Relaxed point defects in KGaAl2Te4 (C2/c)

Each is one defect in a periodic cell, named by the atoms that it adds and removes. Nearby atoms may have rearranged, and its site needn't be the most stable one. Unless it was free, the lattice is the bulk crystal's, which may come from another functional.

One Ga vacancy (Al16Ga7K8Te32, net moment 1 μB), relaxed in r2SCAN:
63
Lattice="11.7787 0 0.3273 23.5574 11.9047 0.6546 9.2941 0 16.4943" pbc="T T T"
Te 11.323 1.917 1.306
Te 14.116 5.109 1.392
Te 17.245 7.848 1.503
K 5.486 1.976 1.889
Te 31.823 11.027 1.856
K 23.072 7.896 2.449
Ga 19.332 5.827 2.526
Ga 25.222 11.807 2.656
Al 9.664 0.596 2.864
Al 12.607 3.585 2.933
Al 15.56 6.546 3.046
Al 30.301 9.535 3.428
Te 8.051 1.998 4.37
Te 14.194 2.066 4.351
Te 17.034 4.955 4.562
Te 22.857 5.135 4.633
Te 20.09 8.029 4.558
Te 28.745 11.107 4.738
Te 25.725 7.968 4.857
Te 34.702 10.907 5.022
Al 12.607 0.626 5.859
Al 18.491 6.591 6.047
Al 21.409 3.565 6.073
Al 27.294 9.57 6.21
K 16.796 1.837 6.833
Ga 26.556 5.9 7.003
K 22.713 7.827 7.007
Ga 32.471 11.781 7.168
Te 10.945 1.962 7.39
Te 19.948 5.11 7.653
Te 28.621 7.975 7.879
Te 37.603 11.057 8.118
Te 6.979 0.828 9.35
Te 15.997 3.975 9.605
Te 24.667 6.809 9.822
Te 33.475 9.782 10.051
K 21.957 4.121 10.427
Ga 18.05 6.071 10.447
K 27.691 10.137 10.637
Al 17.339 2.393 11.263
Al 26.114 5.343 11.448
Al 23.204 8.403 11.37
Al 32.015 11.246 11.566
Te 9.735 0.953 12.638
Te 18.923 4.005 12.574
Te 15.973 0.826 12.774
Te 21.826 6.747 12.829
Te 24.53 3.863 12.92
Te 27.581 6.973 12.935
Te 36.584 9.912 13.078
Te 30.428 9.865 13.228
Al 14.351 2.376 14.029
Al 29.059 5.363 14.421
Al 32.035 8.209 14.527
Al 35.043 11.302 14.562
Ga 25.273 6.073 14.982
K 21.48 4.071 15.114
Ga 31.522 11.63 15.089
Te 12.833 0.876 15.594
K 39.017 9.986 15.628
Te 27.388 4.058 15.97
Te 30.524 6.764 16.103
Te 33.384 9.886 16.147
